Relaxed structures from a DFT study of the reaction Ga(CH3)3(g) → Ga(CH3)2* + CH3* (dissociative adsorption) at two neighbouring rebonded atoms at a step's foot (bare Si and bare Si) on otherwise H-covered Si(001)-2×1 with rebonded SB steps

They can include metastable forms and reference structures, such as a clean host or a free molecule. Learned potentials proposed many of the starting structures, and made any amorphous part.

A slab (C3GaH99Si204), relaxed in r2SCAN+rVV10 with the first 128 atoms held:
307
Lattice="15.3748 0 0 0 30.7495 0 0 0 27.5" pbc="T T F"
H 1.922 0.789 6
H 5.766 0.789 6
H 9.609 0.789 6
H 13.453 0.789 6
H 1.922 3.055 6
H 5.766 3.055 6
H 9.609 3.055 6
H 13.453 3.055 6
H 1.922 4.633 6
H 5.766 4.633 6
H 9.609 4.633 6
H 13.453 4.633 6
H 1.922 6.899 6
H 5.766 6.899 6
H 9.609 6.899 6
H 13.453 6.899 6
H 1.922 8.476 6
H 5.766 8.476 6
H 9.609 8.476 6
H 13.453 8.476 6
H 1.922 10.742 6
H 5.766 10.742 6
H 9.609 10.742 6
H 13.453 10.742 6
H 1.922 12.32 6
H 5.766 12.32 6
H 9.609 12.32 6
H 13.453 12.32 6
H 1.922 14.586 6
H 5.766 14.586 6
H 9.609 14.586 6
H 13.453 14.586 6
H 1.922 16.164 6
H 5.766 16.164 6
H 9.609 16.164 6
H 13.453 16.164 6
H 1.922 18.43 6
H 5.766 18.43 6
H 9.609 18.43 6
H 13.453 18.43 6
H 1.922 20.007 6
H 5.766 20.007 6
H 9.609 20.007 6
H 13.453 20.007 6
H 1.922 22.273 6
H 5.766 22.273 6
H 9.609 22.273 6
H 13.453 22.273 6
H 1.922 23.851 6
H 5.766 23.851 6
H 9.609 23.851 6
H 13.453 23.851 6
H 1.922 26.117 6
H 5.766 26.117 6
H 9.609 26.117 6
H 13.453 26.117 6
H 1.922 27.695 6
H 5.766 27.695 6
H 9.609 27.695 6
H 13.453 27.695 6
H 1.922 29.961 6
H 5.766 29.961 6
H 9.609 29.961 6
H 13.453 29.961 6
Si 1.922 1.922 6.968
Si 5.766 1.922 6.968
Si 9.609 1.922 6.968
Si 13.453 1.922 6.968
Si 1.922 5.766 6.968
Si 5.766 5.766 6.968
Si 9.609 5.766 6.968
Si 13.453 5.766 6.968
Si 1.922 9.609 6.968
Si 5.766 9.609 6.968
Si 9.609 9.609 6.968
Si 13.453 9.609 6.968
Si 1.922 13.453 6.968
Si 5.766 13.453 6.968
Si 9.609 13.453 6.968
Si 13.453 13.453 6.968
Si 1.922 17.297 6.968
Si 5.766 17.297 6.968
Si 9.609 17.297 6.968
Si 13.453 17.297 6.968
Si 1.922 21.14 6.968
Si 5.766 21.14 6.968
Si 9.609 21.14 6.968
Si 13.453 21.14 6.968
Si 1.922 24.984 6.968
Si 5.766 24.984 6.968
Si 9.609 24.984 6.968
Si 13.453 24.984 6.968
Si 1.922 28.828 6.968
Si 5.766 28.828 6.968
Si 9.609 28.828 6.968
Si 13.453 28.828 6.968
Si 0 1.922 8.327
Si 3.844 1.922 8.327
Si 7.687 1.922 8.327
Si 11.531 1.922 8.327
Si 0 5.766 8.327
Si 3.844 5.766 8.327
Si 7.687 5.766 8.327
Si 11.531 5.766 8.327
Si 0 9.609 8.327
Si 3.844 9.609 8.327
Si 7.687 9.609 8.327
Si 11.531 9.609 8.327
Si 0 13.453 8.327
Si 3.844 13.453 8.327
Si 7.687 13.453 8.327
Si 11.531 13.453 8.327
Si 0 17.297 8.327
Si 3.844 17.297 8.327
Si 7.687 17.297 8.327
Si 11.531 17.297 8.327
Si 0 21.14 8.327
Si 3.844 21.14 8.327
Si 7.687 21.14 8.327
Si 11.531 21.14 8.327
Si 0 24.984 8.327
Si 3.844 24.984 8.327
Si 7.687 24.984 8.327
Si 11.531 24.984 8.327
Si 0 28.828 8.327
Si 3.844 28.828 8.327
Si 7.687 28.828 8.327
Si 11.531 28.828 8.327
Si -0.001 3.844 9.63
Si 3.842 3.844 9.629
Si 7.687 3.844 9.63
Si 11.53 3.844 9.63
Si 3.866 11.525 9.618
Si 7.669 11.526 9.616
Si 11.553 11.527 9.613
Si 15.355 11.526 9.617
Si 3.863 26.91 9.616
Si 7.668 26.91 9.616
Si 11.551 26.911 9.616
Si 15.355 26.911 9.616
Si 3.868 15.381 9.667
Si 7.663 15.381 9.668
Si 11.558 15.381 9.667
Si 15.35 15.38 9.669
Si 3.877 19.218 9.711
Si 7.655 19.218 9.711
Si 11.564 19.218 9.711
Si 15.342 19.218 9.711
Si 3.869 23.056 9.669
Si 7.663 23.056 9.669
Si 11.556 23.056 9.669
Si 15.35 23.056 9.669
Si 3.848 7.719 9.797
Si 7.686 7.718 9.795
Si 11.531 7.718 9.796
Si 15.372 7.718 9.794
Si 3.844 30.718 9.793
Si 7.685 30.719 9.794
Si 11.534 30.718 9.793
Si 15.372 30.719 9.795
Si 1.921 3.843 10.944
Si 5.764 3.842 10.943
Si 9.609 3.845 10.945
Si 13.452 3.844 10.945
Si 1.923 11.496 10.869
Si 9.613 11.502 10.865
Si 9.612 15.383 10.95
Si 1.922 26.939 10.869
Si 9.609 26.939 10.869
Si 5.769 11.576 10.962
Si 13.451 11.581 10.959
Si 1.922 15.38 10.953
Si 1.922 19.218 11.006
Si 9.609 19.219 11.006
Si 1.922 23.055 10.953
Si 9.609 23.056 10.953
Si 5.765 26.856 10.957
Si 13.453 26.857 10.958
Si 5.764 15.428 11.07
Si 13.453 15.427 11.073
Si 5.766 23.008 11.073
Si 13.453 23.009 11.073
Si 1.922 7.758 11.234
Si 5.769 7.78 11.25
Si 9.606 7.764 11.238
Si 13.452 7.78 11.244
Si 5.765 19.218 11.174
Si 13.453 19.218 11.174
Si 1.921 30.678 11.234
Si 5.764 30.656 11.242
Si 9.61 30.677 11.232
Si 13.452 30.659 11.245
Si 1.923 13.392 12.162
Si 9.615 13.398 12.156
Si 1.922 25.043 12.161
Si 9.609 25.043 12.161
Si 5.765 13.471 12.333
Si 13.45 13.471 12.34
Si 1.922 17.268 12.304
Si 9.609 17.269 12.303
Si 1.922 21.167 12.304
Si 9.609 21.168 12.304
Si 5.766 24.966 12.338
Si 13.453 24.966 12.338
Si 1.921 2.009 12.428
Si 5.762 1.999 12.422
Si 9.611 2.007 12.425
Si 13.452 2.004 12.427
Si 1.921 5.678 12.428
Si 5.764 5.682 12.425
Si 9.605 5.68 12.43
Si 13.452 5.686 12.425
Si 1.922 9.848 12.527
Si 9.601 9.861 12.522
Si 1.922 28.587 12.525
Si 9.609 28.587 12.525
Si 5.781 9.88 12.57
Si 13.441 9.88 12.561
Si 5.766 17.272 12.554
Si 13.452 17.271 12.556
Si 5.766 21.164 12.555
Si 13.453 21.164 12.556
Si 5.765 28.556 12.559
Si 13.453 28.557 12.56
Si 3.845 2.636 13.641
Si 7.684 2.625 13.633
Si 11.531 2.638 13.642
Si 15.372 2.638 13.642
Si 3.844 5.047 13.64
Si 7.682 5.032 13.636
Si 11.53 5.05 13.64
Si 15.372 5.049 13.64
Si 0.061 13.134 13.566
Si 3.784 13.132 13.567
Si 7.752 13.132 13.55
Si 11.467 13.125 13.568
Si 0.062 25.303 13.567
Si 3.781 25.303 13.567
Si 7.75 25.303 13.567
Si 11.469 25.303 13.567
Si 0.02 10.635 13.732
Si 3.825 10.631 13.735
Si 0.024 27.801 13.736
Si 3.82 27.801 13.736
Si 7.711 27.802 13.736
Si 11.507 27.801 13.736
Si 7.716 10.636 13.788
Si 11.497 10.619 13.762
Si 0.115 17.181 13.803
Si 3.729 17.18 13.803
Si 7.803 17.18 13.803
Si 11.415 17.178 13.804
Si 0.115 21.256 13.803
Si 3.728 21.256 13.803
Si 7.803 21.256 13.804
Si 11.415 21.255 13.804
Si 0.713 15.067 14.9
Si 3.133 15.067 14.899
Si 8.393 15.061 14.891
Si 10.815 15.062 14.896
Si 0.712 23.369 14.9
Si 3.132 23.369 14.9
Si 8.399 23.369 14.9
Si 10.819 23.369 14.9
H -0.001 2.113 15.04
H 3.845 2.11 15.039
H 7.685 2.102 15.033
H 11.53 2.114 15.04
H 7.675 5.529 15.043
H -0.001 5.575 15.039
H 3.845 5.573 15.039
H 11.53 5.577 15.039
Si 0.715 19.218 14.98
Si 3.129 19.218 14.98
Si 8.401 19.217 14.979
Si 10.816 19.217 14.98
H 0.039 10.146 15.144
H 3.81 10.144 15.148
H 0.04 28.293 15.146
H 3.804 28.293 15.146
H 7.727 28.293 15.145
H 11.491 28.293 15.146
H 11.365 8.937 15.611
C 11.485 10.021 15.555
H 8.851 7.555 15.839
H 12.423 10.287 16.049
Ga 8.04 9.97 16.073
H 10.681 10.497 16.126
H 0.229 15.068 16.314
H 3.617 15.067 16.313
H 7.909 15.061 16.306
H 11.296 15.063 16.312
H 0.227 23.369 16.314
H 3.616 23.369 16.314
H 7.915 23.369 16.314
H 11.303 23.369 16.314
H 0.222 19.218 16.39
H 3.623 19.218 16.39
H 7.908 19.218 16.389
H 11.308 19.219 16.391
H 7.248 7.603 16.552
C 8.229 8.085 16.561
H 8.715 12.275 16.983
C 8.167 11.421 17.388
H 8.659 7.971 17.557
H 7.156 11.775 17.615
H 8.634 11.1 18.319

A slab (C3GaH99Si204), relaxed in r2SCAN+rVV10 with the first 128 atoms held:
307
Lattice="15.3748 0 0 0 30.7495 0 0 0 27.5" pbc="T T F"
H 1.922 0.789 6
H 5.766 0.789 6
H 9.609 0.789 6
H 13.453 0.789 6
H 1.922 3.055 6
H 5.766 3.055 6
H 9.609 3.055 6
H 13.453 3.055 6
H 1.922 4.633 6
H 5.766 4.633 6
H 9.609 4.633 6
H 13.453 4.633 6
H 1.922 6.899 6
H 5.766 6.899 6
H 9.609 6.899 6
H 13.453 6.899 6
H 1.922 8.476 6
H 5.766 8.476 6
H 9.609 8.476 6
H 13.453 8.476 6
H 1.922 10.742 6
H 5.766 10.742 6
H 9.609 10.742 6
H 13.453 10.742 6
H 1.922 12.32 6
H 5.766 12.32 6
H 9.609 12.32 6
H 13.453 12.32 6
H 1.922 14.586 6
H 5.766 14.586 6
H 9.609 14.586 6
H 13.453 14.586 6
H 1.922 16.164 6
H 5.766 16.164 6
H 9.609 16.164 6
H 13.453 16.164 6
H 1.922 18.43 6
H 5.766 18.43 6
H 9.609 18.43 6
H 13.453 18.43 6
H 1.922 20.007 6
H 5.766 20.007 6
H 9.609 20.007 6
H 13.453 20.007 6
H 1.922 22.273 6
H 5.766 22.273 6
H 9.609 22.273 6
H 13.453 22.273 6
H 1.922 23.851 6
H 5.766 23.851 6
H 9.609 23.851 6
H 13.453 23.851 6
H 1.922 26.117 6
H 5.766 26.117 6
H 9.609 26.117 6
H 13.453 26.117 6
H 1.922 27.695 6
H 5.766 27.695 6
H 9.609 27.695 6
H 13.453 27.695 6
H 1.922 29.961 6
H 5.766 29.961 6
H 9.609 29.961 6
H 13.453 29.961 6
Si 1.922 1.922 6.968
Si 5.766 1.922 6.968
Si 9.609 1.922 6.968
Si 13.453 1.922 6.968
Si 1.922 5.766 6.968
Si 5.766 5.766 6.968
Si 9.609 5.766 6.968
Si 13.453 5.766 6.968
Si 1.922 9.609 6.968
Si 5.766 9.609 6.968
Si 9.609 9.609 6.968
Si 13.453 9.609 6.968
Si 1.922 13.453 6.968
Si 5.766 13.453 6.968
Si 9.609 13.453 6.968
Si 13.453 13.453 6.968
Si 1.922 17.297 6.968
Si 5.766 17.297 6.968
Si 9.609 17.297 6.968
Si 13.453 17.297 6.968
Si 1.922 21.14 6.968
Si 5.766 21.14 6.968
Si 9.609 21.14 6.968
Si 13.453 21.14 6.968
Si 1.922 24.984 6.968
Si 5.766 24.984 6.968
Si 9.609 24.984 6.968
Si 13.453 24.984 6.968
Si 1.922 28.828 6.968
Si 5.766 28.828 6.968
Si 9.609 28.828 6.968
Si 13.453 28.828 6.968
Si 0 1.922 8.327
Si 3.844 1.922 8.327
Si 7.687 1.922 8.327
Si 11.531 1.922 8.327
Si 0 5.766 8.327
Si 3.844 5.766 8.327
Si 7.687 5.766 8.327
Si 11.531 5.766 8.327
Si 0 9.609 8.327
Si 3.844 9.609 8.327
Si 7.687 9.609 8.327
Si 11.531 9.609 8.327
Si 0 13.453 8.327
Si 3.844 13.453 8.327
Si 7.687 13.453 8.327
Si 11.531 13.453 8.327
Si 0 17.297 8.327
Si 3.844 17.297 8.327
Si 7.687 17.297 8.327
Si 11.531 17.297 8.327
Si 0 21.14 8.327
Si 3.844 21.14 8.327
Si 7.687 21.14 8.327
Si 11.531 21.14 8.327
Si 0 24.984 8.327
Si 3.844 24.984 8.327
Si 7.687 24.984 8.327
Si 11.531 24.984 8.327
Si 0 28.828 8.327
Si 3.844 28.828 8.327
Si 7.687 28.828 8.327
Si 11.531 28.828 8.327
Si -0.001 3.844 9.63
Si 3.842 3.843 9.629
Si 7.687 3.844 9.63
Si 11.53 3.844 9.63
Si 3.865 11.525 9.618
Si 7.669 11.527 9.616
Si 11.553 11.527 9.614
Si 15.354 11.526 9.617
Si 3.863 26.91 9.616
Si 7.668 26.91 9.616
Si 11.551 26.911 9.616
Si 15.355 26.911 9.616
Si 3.868 15.381 9.667
Si 7.663 15.381 9.668
Si 11.558 15.381 9.667
Si 15.35 15.38 9.669
Si 3.877 19.218 9.711
Si 7.655 19.218 9.711
Si 11.564 19.218 9.711
Si 15.342 19.218 9.711
Si 3.869 23.056 9.669
Si 7.663 23.056 9.669
Si 11.556 23.056 9.669
Si 15.35 23.056 9.669
Si 3.848 7.719 9.797
Si 7.686 7.718 9.795
Si 11.531 7.718 9.796
Si 15.372 7.718 9.794
Si 3.844 30.718 9.793
Si 7.685 30.719 9.794
Si 11.534 30.718 9.793
Si 15.372 30.719 9.795
Si 1.921 3.843 10.944
Si 5.764 3.841 10.942
Si 9.609 3.845 10.945
Si 13.452 3.844 10.945
Si 1.922 11.496 10.869
Si 9.612 11.502 10.864
Si 9.612 15.383 10.95
Si 1.922 26.939 10.869
Si 9.609 26.939 10.869
Si 5.769 11.576 10.961
Si 13.451 11.58 10.96
Si 1.922 15.38 10.953
Si 1.922 19.218 11.006
Si 9.609 19.219 11.006
Si 1.922 23.055 10.953
Si 9.609 23.056 10.953
Si 5.765 26.856 10.957
Si 13.453 26.857 10.958
Si 5.764 15.428 11.07
Si 13.453 15.427 11.073
Si 5.766 23.008 11.073
Si 13.453 23.009 11.073
Si 1.922 7.758 11.234
Si 5.769 7.78 11.249
Si 9.606 7.764 11.238
Si 13.452 7.78 11.245
Si 5.766 19.218 11.174
Si 13.453 19.218 11.174
Si 1.921 30.678 11.234
Si 5.764 30.656 11.242
Si 9.61 30.677 11.232
Si 13.452 30.659 11.245
Si 1.922 13.392 12.162
Si 9.615 13.398 12.155
Si 1.922 25.043 12.161
Si 9.609 25.043 12.161
Si 5.765 13.471 12.333
Si 13.45 13.471 12.34
Si 1.922 17.268 12.304
Si 9.609 17.269 12.303
Si 1.922 21.167 12.304
Si 9.609 21.168 12.304
Si 5.766 24.966 12.338
Si 13.453 24.966 12.338
Si 1.921 2.009 12.428
Si 5.762 1.999 12.422
Si 9.611 2.007 12.425
Si 13.452 2.004 12.427
Si 1.921 5.678 12.428
Si 5.764 5.682 12.424
Si 9.605 5.68 12.431
Si 13.452 5.686 12.425
Si 1.922 9.848 12.527
Si 9.602 9.861 12.52
Si 1.922 28.587 12.525
Si 9.609 28.587 12.525
Si 5.782 9.88 12.569
Si 13.441 9.88 12.563
Si 5.766 17.271 12.555
Si 13.452 17.271 12.556
Si 5.766 21.164 12.555
Si 13.453 21.164 12.556
Si 5.765 28.556 12.559
Si 13.453 28.557 12.56
Si 3.845 2.636 13.641
Si 7.684 2.626 13.633
Si 11.531 2.638 13.642
Si 15.372 2.638 13.642
Si 3.845 5.047 13.64
Si 7.681 5.032 13.636
Si 15.372 5.049 13.64
Si 11.53 5.05 13.64
Si 0.061 13.134 13.566
Si 3.784 13.132 13.566
Si 7.752 13.132 13.55
Si 11.467 13.125 13.567
Si 0.062 25.303 13.567
Si 3.781 25.302 13.567
Si 7.75 25.303 13.567
Si 11.469 25.302 13.567
Si 0.02 10.635 13.733
Si 3.825 10.631 13.734
Si 0.024 27.801 13.736
Si 3.82 27.801 13.736
Si 7.711 27.802 13.736
Si 11.507 27.801 13.736
Si 7.717 10.635 13.787
Si 11.496 10.62 13.761
Si 0.115 17.18 13.803
Si 3.729 17.18 13.803
Si 7.803 17.179 13.803
Si 11.415 17.178 13.804
Si 0.115 21.256 13.803
Si 3.728 21.256 13.803
Si 7.803 21.256 13.804
Si 11.415 21.255 13.804
Si 0.713 15.067 14.9
Si 3.134 15.066 14.9
Si 8.393 15.061 14.892
Si 10.815 15.062 14.896
Si 0.712 23.369 14.9
Si 3.132 23.369 14.9
Si 8.399 23.369 14.9
Si 10.819 23.369 14.9
H -0.001 2.113 15.04
H 3.845 2.111 15.039
H 7.685 2.103 15.032
H 11.53 2.114 15.04
H 7.673 5.529 15.042
H -0.001 5.575 15.039
H 3.846 5.574 15.038
H 11.53 5.577 15.04
Si 0.715 19.218 14.98
Si 3.129 19.218 14.98
Si 8.401 19.217 14.979
Si 10.816 19.217 14.98
H 0.041 10.146 15.145
H 3.811 10.143 15.147
H 0.04 28.293 15.146
H 3.804 28.293 15.146
H 7.727 28.293 15.145
H 11.491 28.293 15.146
H 11.329 8.942 15.61
C 11.469 10.024 15.554
H 8.871 7.56 15.795
Ga 8.022 9.962 16.073
H 12.407 10.274 16.055
H 10.668 10.515 16.118
H 0.23 15.067 16.314
H 3.619 15.066 16.313
H 7.91 15.061 16.307
H 11.296 15.063 16.311
H 0.227 23.369 16.314
H 3.616 23.369 16.314
H 7.915 23.369 16.314
H 11.303 23.369 16.314
H 0.222 19.218 16.39
H 3.622 19.218 16.39
H 7.908 19.218 16.39
H 11.309 19.218 16.39
C 8.271 8.079 16.545
H 7.301 7.576 16.583
H 8.709 12.229 17.046
C 8.088 11.403 17.402
H 8.748 7.978 17.52
H 7.082 11.808 17.542
H 8.464 11.063 18.367

A slab (C3GaH99Si204), relaxed in r2SCAN+rVV10 with the first 128 atoms held:
307
Lattice="15.3748 0 0 0 30.7495 0 0 0 27.5" pbc="T T F"
H 1.922 0.789 6
H 5.766 0.789 6
H 9.609 0.789 6
H 13.453 0.789 6
H 1.922 3.055 6
H 5.766 3.055 6
H 9.609 3.055 6
H 13.453 3.055 6
H 1.922 4.633 6
H 5.766 4.633 6
H 9.609 4.633 6
H 13.453 4.633 6
H 1.922 6.899 6
H 5.766 6.899 6
H 9.609 6.899 6
H 13.453 6.899 6
H 1.922 8.476 6
H 5.766 8.476 6
H 9.609 8.476 6
H 13.453 8.476 6
H 1.922 10.742 6
H 5.766 10.742 6
H 9.609 10.742 6
H 13.453 10.742 6
H 1.922 12.32 6
H 5.766 12.32 6
H 9.609 12.32 6
H 13.453 12.32 6
H 1.922 14.586 6
H 5.766 14.586 6
H 9.609 14.586 6
H 13.453 14.586 6
H 1.922 16.164 6
H 5.766 16.164 6
H 9.609 16.164 6
H 13.453 16.164 6
H 1.922 18.43 6
H 5.766 18.43 6
H 9.609 18.43 6
H 13.453 18.43 6
H 1.922 20.007 6
H 5.766 20.007 6
H 9.609 20.007 6
H 13.453 20.007 6
H 1.922 22.273 6
H 5.766 22.273 6
H 9.609 22.273 6
H 13.453 22.273 6
H 1.922 23.851 6
H 5.766 23.851 6
H 9.609 23.851 6
H 13.453 23.851 6
H 1.922 26.117 6
H 5.766 26.117 6
H 9.609 26.117 6
H 13.453 26.117 6
H 1.922 27.695 6
H 5.766 27.695 6
H 9.609 27.695 6
H 13.453 27.695 6
H 1.922 29.961 6
H 5.766 29.961 6
H 9.609 29.961 6
H 13.453 29.961 6
Si 1.922 1.922 6.968
Si 5.766 1.922 6.968
Si 9.609 1.922 6.968
Si 13.453 1.922 6.968
Si 1.922 5.766 6.968
Si 5.766 5.766 6.968
Si 9.609 5.766 6.968
Si 13.453 5.766 6.968
Si 1.922 9.609 6.968
Si 5.766 9.609 6.968
Si 9.609 9.609 6.968
Si 13.453 9.609 6.968
Si 1.922 13.453 6.968
Si 5.766 13.453 6.968
Si 9.609 13.453 6.968
Si 13.453 13.453 6.968
Si 1.922 17.297 6.968
Si 5.766 17.297 6.968
Si 9.609 17.297 6.968
Si 13.453 17.297 6.968
Si 1.922 21.14 6.968
Si 5.766 21.14 6.968
Si 9.609 21.14 6.968
Si 13.453 21.14 6.968
Si 1.922 24.984 6.968
Si 5.766 24.984 6.968
Si 9.609 24.984 6.968
Si 13.453 24.984 6.968
Si 1.922 28.828 6.968
Si 5.766 28.828 6.968
Si 9.609 28.828 6.968
Si 13.453 28.828 6.968
Si 0 1.922 8.327
Si 3.844 1.922 8.327
Si 7.687 1.922 8.327
Si 11.531 1.922 8.327
Si 0 5.766 8.327
Si 3.844 5.766 8.327
Si 7.687 5.766 8.327
Si 11.531 5.766 8.327
Si 0 9.609 8.327
Si 3.844 9.609 8.327
Si 7.687 9.609 8.327
Si 11.531 9.609 8.327
Si 0 13.453 8.327
Si 3.844 13.453 8.327
Si 7.687 13.453 8.327
Si 11.531 13.453 8.327
Si 0 17.297 8.327
Si 3.844 17.297 8.327
Si 7.687 17.297 8.327
Si 11.531 17.297 8.327
Si 0 21.14 8.327
Si 3.844 21.14 8.327
Si 7.687 21.14 8.327
Si 11.531 21.14 8.327
Si 0 24.984 8.327
Si 3.844 24.984 8.327
Si 7.687 24.984 8.327
Si 11.531 24.984 8.327
Si 0 28.828 8.327
Si 3.844 28.828 8.327
Si 7.687 28.828 8.327
Si 11.531 28.828 8.327
Si 0 3.844 9.63
Si 3.843 3.844 9.629
Si 7.687 3.844 9.63
Si 11.53 3.844 9.63
Si 3.865 11.526 9.617
Si 7.668 11.526 9.616
Si 11.552 11.527 9.614
Si 15.354 11.526 9.617
Si 3.863 26.91 9.616
Si 7.668 26.91 9.616
Si 11.551 26.911 9.616
Si 15.355 26.911 9.616
Si 3.867 15.381 9.667
Si 7.664 15.38 9.669
Si 11.558 15.381 9.667
Si 15.349 15.38 9.67
Si 3.876 19.218 9.71
Si 7.655 19.218 9.711
Si 11.564 19.218 9.711
Si 15.342 19.218 9.711
Si 3.869 23.056 9.669
Si 7.663 23.056 9.669
Si 11.556 23.056 9.669
Si 15.35 23.056 9.669
Si 3.847 7.719 9.796
Si 7.685 7.718 9.795
Si 11.531 7.719 9.796
Si 15.372 7.718 9.794
Si 3.845 30.718 9.794
Si 7.685 30.719 9.794
Si 11.534 30.719 9.794
Si 15.373 30.719 9.795
Si 1.922 3.843 10.944
Si 5.764 3.843 10.943
Si 9.609 3.845 10.945
Si 13.452 3.844 10.945
Si 1.922 11.496 10.869
Si 9.611 11.501 10.866
Si 1.922 26.939 10.869
Si 9.609 26.939 10.869
Si 5.767 11.576 10.96
Si 13.451 11.581 10.959
Si 1.922 15.379 10.953
Si 9.612 15.383 10.95
Si 1.922 19.218 11.006
Si 9.609 19.219 11.006
Si 1.922 23.055 10.953
Si 9.609 23.056 10.953
Si 5.766 26.856 10.957
Si 13.453 26.857 10.958
Si 5.764 15.429 11.069
Si 13.453 15.426 11.074
Si 5.766 23.009 11.073
Si 13.453 23.008 11.073
Si 1.922 7.758 11.234
Si 5.768 7.78 11.249
Si 9.606 7.764 11.237
Si 13.452 7.78 11.244
Si 5.765 19.218 11.173
Si 13.453 19.217 11.174
Si 1.922 30.679 11.234
Si 5.764 30.657 11.243
Si 9.61 30.677 11.232
Si 13.453 30.659 11.245
Si 1.922 13.392 12.162
Si 9.617 13.397 12.157
Si 1.922 25.043 12.161
Si 9.609 25.043 12.161
Si 5.765 13.472 12.332
Si 13.449 13.47 12.342
Si 1.922 17.268 12.304
Si 9.609 17.269 12.303
Si 1.922 21.167 12.304
Si 9.609 21.168 12.304
Si 5.766 24.966 12.338
Si 13.453 24.966 12.338
Si 1.921 2.009 12.428
Si 5.763 2 12.423
Si 9.611 2.007 12.425
Si 13.452 2.004 12.427
Si 1.922 5.678 12.428
Si 5.765 5.683 12.426
Si 9.606 5.68 12.429
Si 13.453 5.686 12.425
Si 1.922 9.848 12.526
Si 9.601 9.859 12.524
Si 1.922 28.587 12.525
Si 9.609 28.587 12.525
Si 5.781 9.88 12.567
Si 13.443 9.879 12.559
Si 5.766 17.272 12.554
Si 13.451 17.271 12.556
Si 5.766 21.164 12.555
Si 13.453 21.164 12.556
Si 5.765 28.557 12.559
Si 13.453 28.557 12.56
Si 7.751 13.132 13.548
Si 3.845 2.637 13.641
Si 7.685 2.628 13.635
Si 11.531 2.638 13.642
Si 15.373 2.638 13.642
Si 3.845 5.048 13.641
Si 7.683 5.035 13.637
Si 15.372 5.049 13.641
Si 11.531 5.05 13.639
Si 0.061 13.133 13.566
Si 3.784 13.132 13.566
Si 11.467 13.122 13.572
Si 0.062 25.303 13.567
Si 3.781 25.302 13.567
Si 7.75 25.303 13.567
Si 11.469 25.302 13.567
Si 0.02 10.634 13.732
Si 3.825 10.631 13.733
Si 0.024 27.801 13.736
Si 3.82 27.801 13.736
Si 7.711 27.802 13.736
Si 11.507 27.801 13.736
Si 7.713 10.636 13.786
Si 11.5 10.614 13.762
Si 0.115 17.18 13.803
Si 3.729 17.18 13.802
Si 7.803 17.179 13.802
Si 11.414 17.178 13.805
Si 0.115 21.255 13.803
Si 3.728 21.256 13.803
Si 7.803 21.256 13.804
Si 11.415 21.255 13.804
Si 0.713 15.066 14.9
Si 3.133 15.066 14.899
Si 8.391 15.061 14.891
Si 10.813 15.061 14.898
Si 0.712 23.369 14.9
Si 3.132 23.369 14.9
Si 8.399 23.369 14.9
Si 10.819 23.368 14.9
H -0.001 2.113 15.04
H 3.845 2.111 15.039
H 7.686 2.104 15.034
H 11.53 2.115 15.04
H 7.68 5.538 15.042
H -0.001 5.575 15.039
H 3.845 5.574 15.039
H 11.531 5.577 15.038
Si 0.715 19.218 14.98
Si 3.129 19.218 14.98
Si 8.401 19.217 14.979
Si 10.815 19.216 14.98
H 0.039 10.144 15.144
H 3.809 10.143 15.146
H 0.04 28.293 15.146
H 3.804 28.293 15.146
H 7.727 28.293 15.145
H 11.491 28.293 15.146
C 11.484 9.989 15.545
H 11.413 8.899 15.574
H 8.659 7.561 16.095
Ga 7.969 10.013 16.091
H 12.395 10.287 16.069
H 10.642 10.413 16.1
H 0.23 15.067 16.314
H 3.617 15.067 16.313
H 7.906 15.061 16.305
H 11.292 15.065 16.314
H 0.227 23.369 16.314
H 3.616 23.369 16.313
H 7.915 23.369 16.314
H 11.303 23.369 16.314
H 0.222 19.218 16.39
H 3.623 19.218 16.39
H 7.907 19.218 16.389
H 11.308 19.219 16.391
H 6.948 7.708 16.452
C 7.929 8.143 16.662
H 8.966 12.232 16.912
C 8.26 11.509 17.328
H 7.313 12.041 17.461
H 8.141 8.036 17.726
H 8.614 11.184 18.307
